Relaxed surfaces of Y5ZnSe4 (I4/m)

Miller indices refer to the conventional cell with roughly a = 9.2 Å, c = 5.8 Å. A slab's termination, or an adsorbate's site, needn't be the most stable one. Unless it was free, the lattice is the bulk crystal's, which may come from another functional.

A (310) slab (16 Se, 20 Y and 4 Zn atoms), relaxed in r2SCAN:
40
Lattice="5.7837 0 0 2.8918 14.4936 0 0 0 24.1619" pbc="T T F"
Se 2.892 14.49 7.509
Se 2.892 2.898 7.603
Se 2.892 8.762 7.633
Se 5.784 11.572 7.58
Zn 5.784 5.783 7.668
Y 5.784 2.89 7.935
Y 2.892 5.81 7.862
Y 5.784 8.66 7.904
Y 2.892 0.017 7.957
Y 2.892 11.629 7.956
Y 5.784 5.808 10.493
Y 2.892 2.828 10.61
Y 2.892 8.669 10.628
Y 5.784 11.69 10.607
Y 2.892 14.486 10.595
Zn 2.892 0.009 10.684
Se 2.892 5.756 10.684
Se 5.784 8.759 10.673
Se 2.892 11.544 10.691
Se 5.784 2.916 10.752
Se 5.784 5.78 13.41
Y 2.892 0.027 13.534
Se 2.892 2.94 13.478
Zn 2.892 8.688 13.478
Se 5.784 11.645 13.471
Se 2.892 14.43 13.489
Y 2.892 5.868 13.552
Y 5.784 8.704 13.567
Y 2.892 11.5 13.555
Y 5.784 2.888 13.669
Y 5.784 5.806 16.227
Y 2.892 8.68 16.205
Y 5.784 11.561 16.206
Y 5.784 0.036 16.258
Y 2.892 2.886 16.3
Zn 5.784 2.913 16.494
Se 5.784 14.428 16.529
Se 2.892 5.798 16.559
Se 2.892 11.618 16.582
Se 5.784 8.7 16.653

A (001) slab (16 Se, 20 Y and 4 Zn atoms), relaxed in r2SCAN:
40
Lattice="9.1666 0 0 0 9.1666 0 0 0 23.9755" pbc="T T F"
Se 6.395 0.894 7.501
Se 0.894 2.772 7.501
Se 8.273 6.395 7.501
Se 2.772 8.273 7.501
Zn 4.583 4.583 7.62
Y 3.675 1.884 7.787
Y 7.282 3.675 7.787
Y 1.884 5.491 7.787
Y 5.491 7.282 7.787
Y 0 0 7.887
Y 6.504 0.888 10.514
Y 0.888 2.662 10.514
Y 4.583 4.583 10.502
Y 8.278 6.504 10.514
Y 2.662 8.278 10.514
Zn 0 0 10.608
Se 3.713 1.798 10.573
Se 7.369 3.713 10.573
Se 1.798 5.454 10.573
Se 5.454 7.369 10.573
Se 6.381 0.871 13.402
Se 0.871 2.786 13.402
Zn 4.583 4.583 13.368
Se 8.296 6.381 13.402
Se 2.786 8.296 13.402
Y 0 0 13.474
Y 3.695 1.921 13.461
Y 7.246 3.695 13.461
Y 1.921 5.471 13.461
Y 5.471 7.246 13.461
Y 4.583 4.583 16.089
Y 6.468 0.908 16.188
Y 0.908 2.699 16.188
Y 8.258 6.468 16.188
Y 2.699 8.258 16.188
Zn 0 0 16.355
Se 3.689 1.812 16.474
Se 7.355 3.689 16.474
Se 1.812 5.477 16.474
Se 5.477 7.355 16.474

A (110) slab (8 Se, 10 Y and 2 Zn atoms), relaxed in r2SCAN:
20
Lattice="5.7837 0 0 2.8918 6.4817 0 0 0 26.9666" pbc="T T F"
Se 5.784 1.497 7.527
Y 2.892 1.4 7.909
Se 2.892 3.956 8.898
Y 5.784 3.888 9.109
Y 5.784 0.039 10.169
Zn 5.784 6.472 10.217
Y 2.892 2.514 11.519
Se 5.784 2.589 11.624
Se 2.892 5.16 12.803
Y 5.784 5.232 12.774
Y 5.784 1.25 14.192
Se 2.892 1.322 14.163
Se 5.784 3.892 15.343
Y 2.892 3.968 15.448
Zn 5.784 0.01 16.749
Y 5.784 6.442 16.798
Y 5.784 2.594 17.858
Se 2.892 2.525 18.069
Y 2.892 5.081 19.057
Se 5.784 4.984 19.439
